Relaxed point defects in GeSiO4 (P3121)

Each is one defect in a periodic cell, named by the atoms that it adds and removes. Nearby atoms may have rearranged, and its site needn't be the most stable one. Unless it was free, the lattice is the bulk crystal's, which may come from another functional.

Mn in place of one Ge atom (Ge11MnO48Si12, charge +3, atomic moments summing to 1.8 μB), relaxed in r2SCAN:
72
Lattice="9.8997 0 0 4.9498 8.5734 0 0 0 11.0591" pbc="T T T"
Ge 13.695 6.655 0.02
O 2.949 2.507 0.583
O 7.934 2.529 0.566
O 10.427 6.874 0.56
O 5.421 6.906 0.662
O 10.299 1.702 1.348
O 7.861 6.044 1.31
O 5.353 1.743 1.362
O 12.772 6.034 1.375
Si 8.757 1.903 1.819
Si 3.855 2.077 1.828
Si 6.342 6.209 1.773
Si 11.229 6.251 1.834
O 8.176 0.476 2.327
O 10.63 4.808 2.271
O 3.246 0.599 2.45
O 5.802 4.867 2.453
O 8.665 2.919 3.091
O 3.713 3.074 3.078
O 6.317 7.344 3.095
O 11.093 7.268 3.1
Ge 9.676 4.238 3.617
Ge 7.16 0.001 3.686
Ge 4.727 4.336 3.749
Mn 7.26 8.572 3.688
O 1.353 1.218 4.279
O 6.143 1.31 4.262
O 8.664 5.501 4.294
O 3.719 5.66 4.267
O 10.748 3.7 4.912
O 8.198 7.978 4.929
O 5.678 3.767 5.099
O 13.114 8.093 5.051
Si 6.278 2.322 5.532
Si 8.807 6.499 5.544
Si 13.704 6.664 5.548
Si 1.388 2.359 5.594
O 7.824 2.535 5.987
O 10.305 6.83 6.01
O 5.348 6.865 6.017
O 2.911 2.517 6.051
O 10.372 1.666 6.711
O 5.48 1.697 6.807
O 12.886 6.033 6.799
O 7.899 6.064 6.786
Ge 8.745 1.919 7.348
Ge 3.869 1.951 7.432
Ge 11.255 6.239 7.386
Ge 6.262 6.25 7.387
O 10.614 4.691 7.901
O 3.194 0.419 7.954
O 8.136 0.395 7.954
O 5.682 4.715 7.992
O 8.737 3.045 8.692
O 11.175 7.348 8.743
O 6.236 7.359 8.746
O 3.783 3.083 8.763
Si 2.248 0.004 9.215
Si 7.18 0.001 9.215
Si 9.685 4.271 9.176
Si 4.733 4.307 9.251
O 1.289 1.226 9.677
O 6.221 1.226 9.683
O 3.786 5.534 9.731
O 8.737 5.501 9.653
O 10.622 3.862 10.442
O 5.656 3.88 10.528
O 8.131 8.154 10.483
O 13.079 8.18 10.481
Ge 6.299 2.331 11.042
Ge 11.211 2.328 11.041
Ge 8.814 6.622 10.992

Mn in place of one Ge atom (Ge11MnO48Si12, charge +1, atomic moments summing to 1.9 μB), relaxed in r2SCAN:
72
Lattice="9.8997 0 0 4.9498 8.5734 0 0 0 11.0591" pbc="T T T"
Ge 13.709 6.641 0.005
O 2.954 2.53 0.594
O 7.921 2.543 0.582
O 5.438 6.886 0.618
O 10.416 6.85 0.577
O 10.295 1.719 1.343
O 7.844 6.048 1.336
O 5.343 1.729 1.355
O 12.78 6.026 1.361
Si 8.761 1.929 1.829
Si 3.834 2.018 1.839
Si 6.318 6.242 1.802
Si 11.246 6.247 1.838
O 8.192 0.498 2.332
O 10.67 4.804 2.309
O 3.257 0.549 2.404
O 5.755 4.857 2.394
O 3.725 3.026 3.094
O 8.674 2.952 3.093
O 6.258 7.331 3.092
O 11.129 7.268 3.1
Ge 9.683 4.26 3.647
Ge 7.187 0.001 3.686
Ge 4.731 4.316 3.721
Mn 7.244 8.572 3.688
O 1.305 1.244 4.272
O 6.174 1.306 4.268
O 3.722 5.626 4.272
O 8.677 5.552 4.274
O 10.703 3.719 4.978
O 8.194 8.025 4.982
O 13.138 8.077 5.044
O 5.715 3.772 5.061
Si 6.293 2.328 5.529
Si 8.783 6.554 5.533
Si 13.71 6.644 5.54
Si 1.367 2.33 5.563
O 2.894 2.52 6.028
O 7.828 2.544 6.003
O 5.346 6.849 6.022
O 10.292 6.846 6.016
O 10.386 1.683 6.746
O 5.465 1.723 6.791
O 7.906 6.033 6.776
O 12.871 6.028 6.785
Ge 3.846 1.95 7.403
Ge 8.758 1.931 7.36
Ge 6.275 6.239 7.384
Ge 11.245 6.248 7.38
O 10.609 4.713 7.927
O 3.2 0.419 7.952
O 8.135 0.413 7.955
O 5.673 4.71 7.975
O 3.772 3.079 8.741
O 8.739 3.055 8.707
O 6.256 7.352 8.738
O 11.183 7.358 8.734
Si 7.195 0.001 9.215
Si 4.73 4.295 9.232
Si 9.683 4.279 9.194
Si 7.211 8.572 9.214
O 1.304 1.218 9.687
O 6.231 1.217 9.695
O 3.784 5.519 9.715
O 8.724 5.495 9.685
O 5.654 3.861 10.501
O 10.624 3.861 10.452
O 8.147 8.153 10.478
O 13.083 8.161 10.476
Ge 6.293 2.328 11.049
Ge 11.223 2.33 11.042
Ge 8.797 6.623 11.023

Mn in place of one Ge atom (Ge11MnO48Si12, charge -1, atomic moments summing to 3.8 μB), relaxed in r2SCAN:
72
Lattice="9.8997 0 0 4.9498 8.5734 0 0 0 11.0591" pbc="T T T"
Ge 6.27 2.311 0.032
Ge 3.856 6.605 0.007
O 7.882 2.579 0.649
O 2.981 2.683 0.556
O 5.491 6.773 0.587
O 10.401 6.837 0.586
O 5.28 1.652 1.314
O 10.281 1.798 1.329
O 7.844 5.852 1.261
O 12.779 6.034 1.35
Si 3.734 1.911 1.797
Si 6.336 6.101 1.822
Si 11.251 6.25 1.84
Si 8.78 2.013 1.877
O 3.012 0.535 2.129
O 5.711 4.644 2.225
O 8.239 0.561 2.365
O 10.691 4.824 2.364
O 3.735 2.907 3.095
O 8.7 3.036 3.136
O 6.308 6.999 3.128
O 11.165 7.292 3.082
Ge 4.745 4.221 3.633
Mn 2.115 -0.001 3.684
Ge 7.232 0.001 3.686
Ge 9.694 4.353 3.738
O 1.355 1.574 4.237
O 3.749 5.539 4.23
O 6.214 1.284 4.286
O 8.684 5.668 4.275
O 5.738 3.751 5.012
O 13.185 8.014 5.01
O 10.657 3.927 5.147
O 7.963 8.039 5.241
Si 6.301 2.324 5.53
Si 11.285 2.469 5.544
Si 3.829 6.56 5.491
Si 8.685 6.663 5.573
O 7.83 2.538 6.019
O 5.333 6.771 6.033
O 2.894 2.716 6.105
O 10.232 6.92 6.055
O 12.834 5.991 6.719
O 5.453 1.734 6.783
O 10.441 1.795 6.78
O 7.932 5.889 6.813
Ge 11.222 6.261 7.337
Ge 3.823 1.966 7.38
Ge 8.806 1.967 7.362
Ge 6.308 6.206 7.372
O 3.205 0.445 7.975
O 8.199 0.441 7.965
O 5.659 4.697 7.977
O 10.646 4.729 7.951
O 8.73 3.093 8.707
O 6.253 7.365 8.698
O 11.257 7.364 8.709
O 3.799 3.034 8.776
Si 2.256 0.001 9.212
Si 7.256 0 9.215
Si 4.737 4.266 9.239
Si 9.688 4.309 9.188
O 8.748 5.541 9.65
O 1.302 1.21 9.724
O 6.303 1.208 9.719
O 3.777 5.481 9.719
O 5.692 3.844 10.479
O 10.607 3.878 10.452
O 8.15 8.128 10.453
O 13.148 8.133 10.467
Ge 8.771 6.608 11.046
Ge 11.258 2.367 11.052

Mn in place of one Ge atom (Ge11MnO48Si12, charge -2, atomic moments summing to 4.7 μB), relaxed in r2SCAN:
72
Lattice="9.8997 0 0 4.9498 8.5734 0 0 0 11.0591" pbc="T T T"
Ge 6.33 2.342 0.013
Ge 1.408 2.352 0.021
Ge 8.706 6.63 0.098
O 3.056 2.581 0.54
O 5.493 6.705 0.488
O 7.957 2.601 0.602
O 10.368 6.828 0.619
O 5.401 1.691 1.33
O 12.763 5.992 1.292
O 10.326 1.846 1.376
O 7.771 5.926 1.389
Si 3.826 1.802 1.791
Si 11.26 6.248 1.844
Si 8.811 2.067 1.89
Si 6.208 6.127 1.864
O 3.238 0.387 2.1
O 5.644 4.608 2.172
O 8.267 0.613 2.361
O 10.705 4.838 2.408
O 3.737 2.823 3.081
O 8.639 3.142 3.095
O 5.918 7.013 3.116
O 11.241 7.304 3.068
Ge 4.712 4.172 3.6
Mn 2.054 0.002 3.681
Ge 7.307 0.002 3.688
Ge 9.665 4.404 3.77
O 0.964 1.56 4.25
O 6.29 1.276 4.299
O 3.686 5.435 4.274
O 8.685 5.751 4.287
O 5.75 3.739 4.966
O 13.208 7.962 5.021
O 10.594 3.965 5.198
O 8.188 8.189 5.264
Si 6.308 2.328 5.525
Si 11.156 2.444 5.503
Si 3.858 6.506 5.483
Si 8.775 6.773 5.576
O 2.82 2.642 5.975
O 5.374 6.723 5.992
O 10.351 6.88 6.037
O 7.812 2.581 6.079
O 5.419 1.741 6.748
O 8.007 5.994 6.828
O 12.906 5.967 6.77
O 10.442 1.864 6.879
Ge 3.756 1.939 7.267
Ge 6.358 6.22 7.346
Ge 8.797 2.01 7.417
Ge 11.278 6.23 7.356
O 5.725 4.7 7.946
O 3.187 0.459 7.991
O 8.202 0.46 7.973
O 10.624 4.754 8.018
O 3.776 3.066 8.632
O 6.223 7.378 8.672
O 11.275 7.361 8.708
O 8.718 3.116 8.78
Si 2.232 0 9.213
Si 7.263 0 9.215
Si 4.741 4.247 9.156
Si 9.689 4.325 9.27
O 3.769 5.455 9.649
O 6.323 1.212 9.718
O 1.275 1.196 9.752
O 8.722 5.506 9.789
O 5.673 3.818 10.41
O 8.134 8.111 10.435
O 10.67 3.873 10.483
O 13.151 8.113 10.459
Ge 3.848 6.562 11.011

Mn in place of one Ge atom (Ge11MnO48Si12, atomic moments summing to 2.9 μB), relaxed in r2SCAN:
72
Lattice="9.8997 0 0 4.9498 8.5734 0 0 0 11.0591" pbc="T T T"
Ge 6.28 2.32 0.02
O 2.969 2.536 0.606
O 7.903 2.566 0.618
O 5.466 6.771 0.55
O 10.402 6.846 0.581
O 7.837 5.89 1.268
O 12.776 6.022 1.343
O 5.326 1.681 1.353
O 10.289 1.761 1.352
Si 6.319 6.131 1.777
Si 11.247 6.248 1.834
Si 3.8 1.913 1.857
Si 8.767 1.98 1.86
O 3.19 0.467 2.319
O 5.722 4.717 2.303
O 10.679 4.815 2.333
O 8.211 0.538 2.352
O 6.282 7.173 3.018
O 3.723 2.93 3.122
O 8.684 3.004 3.121
O 11.151 7.279 3.086
Ge 7.207 0.001 3.686
Ge 4.729 4.249 3.677
Ge 9.68 4.326 3.691
Mn 7.129 8.569 3.689
O 3.734 5.574 4.243
O 8.677 5.647 4.248
O 6.196 1.295 4.282
O 1.331 1.399 4.345
O 5.724 3.761 5.04
O 13.161 8.039 5.022
O 10.666 3.853 5.068
O 8.135 8.105 5.064
Si 6.295 2.326 5.535
Si 3.818 6.595 5.506
Si 8.751 6.659 5.517
Si 11.268 2.438 5.588
O 7.826 2.55 6.02
O 5.342 6.808 6.01
O 10.278 6.894 6.019
O 2.886 2.678 6.099
O 12.856 6.006 6.748
O 5.453 1.726 6.789
O 10.415 1.795 6.812
O 7.921 6.03 6.765
Ge 3.83 1.963 7.395
Ge 8.771 1.966 7.38
Ge 6.292 6.231 7.369
Ge 11.234 6.254 7.351
O 10.63 4.719 7.932
O 3.188 0.437 7.959
O 8.158 0.437 7.962
O 5.685 4.706 7.976
O 8.723 3.086 8.729
O 6.243 7.364 8.709
O 11.216 7.361 8.714
O 3.805 3.045 8.774
Si 2.249 0 9.213
Si 7.218 0.002 9.215
Si 4.745 4.28 9.233
Si 9.698 4.295 9.193
O 1.291 1.209 9.714
O 6.262 1.213 9.715
O 3.768 5.489 9.693
O 8.757 5.529 9.652
O 5.674 3.855 10.498
O 10.636 3.867 10.451
O 8.133 8.135 10.472
O 13.109 8.141 10.468
Ge 3.821 6.608 11.044
Ge 8.78 6.609 11.033
Ge 11.241 2.34 11.057

Mn in place of one Ge atom (Ge11MnO48Si12, charge +2, atomic moments summing to 1 μB), loosely relaxed in r2SCAN:
72
Lattice="9.8997 0 0 4.9498 8.5734 0 0 0 11.0591" pbc="T T T"
Ge 13.681 6.646 0.011
O 2.942 2.508 0.585
O 7.929 2.532 0.575
O 10.415 6.873 0.574
O 5.408 6.9 0.663
O 10.298 1.703 1.344
O 7.85 6.036 1.305
O 5.347 1.737 1.353
O 12.767 6.017 1.366
Si 8.756 1.902 1.821
Si 3.851 2.068 1.821
Si 6.332 6.201 1.767
Si 11.231 6.249 1.836
O 8.185 0.472 2.324
O 10.636 4.803 2.277
O 3.239 0.586 2.437
O 5.787 4.858 2.441
O 8.672 2.914 3.096
O 3.713 3.056 3.08
O 6.313 7.331 3.096
O 11.107 7.26 3.107
Ge 9.675 4.236 3.616
Ge 4.722 4.328 3.748
Mn 7.253 8.568 3.681
Ge 12.12 8.571 3.682
O 1.347 1.223 4.266
O 6.153 1.307 4.254
O 8.67 5.512 4.286
O 3.723 5.656 4.263
O 10.74 3.701 4.921
O 8.187 7.985 4.934
O 13.13 8.095 5.044
O 5.685 3.763 5.086
Si 6.281 2.316 5.527
Si 8.801 6.504 5.543
Si 13.705 6.664 5.542
Si 1.38 2.352 5.589
O 2.903 2.51 6.046
O 7.819 2.542 5.991
O 10.296 6.838 6.013
O 5.346 6.86 6.021
O 10.363 1.661 6.704
O 5.468 1.694 6.791
O 12.877 6.03 6.785
O 7.891 6.058 6.777
Ge 8.734 1.916 7.348
Ge 3.862 1.937 7.428
Ge 6.255 6.242 7.394
Ge 11.254 6.243 7.386
O 3.188 0.409 7.946
O 8.126 0.395 7.945
O 10.609 4.698 7.898
O 5.674 4.704 7.977
O 8.749 3.04 8.693
O 11.177 7.344 8.745
O 3.78 3.072 8.758
O 6.246 7.343 8.753
Si 4.736 4.296 9.241
Si 9.689 4.269 9.175
Si 7.201 8.569 9.214
Si 12.137 8.57 9.211
O 1.293 1.22 9.672
O 6.222 1.219 9.68
O 3.793 5.524 9.724
O 8.736 5.496 9.656
O 10.626 3.862 10.441
O 5.656 3.867 10.519
O 8.134 8.155 10.485
O 13.074 8.17 10.479
Ge 6.304 2.323 11.034
Ge 11.205 2.325 11.03
Ge 8.812 6.625 10.992
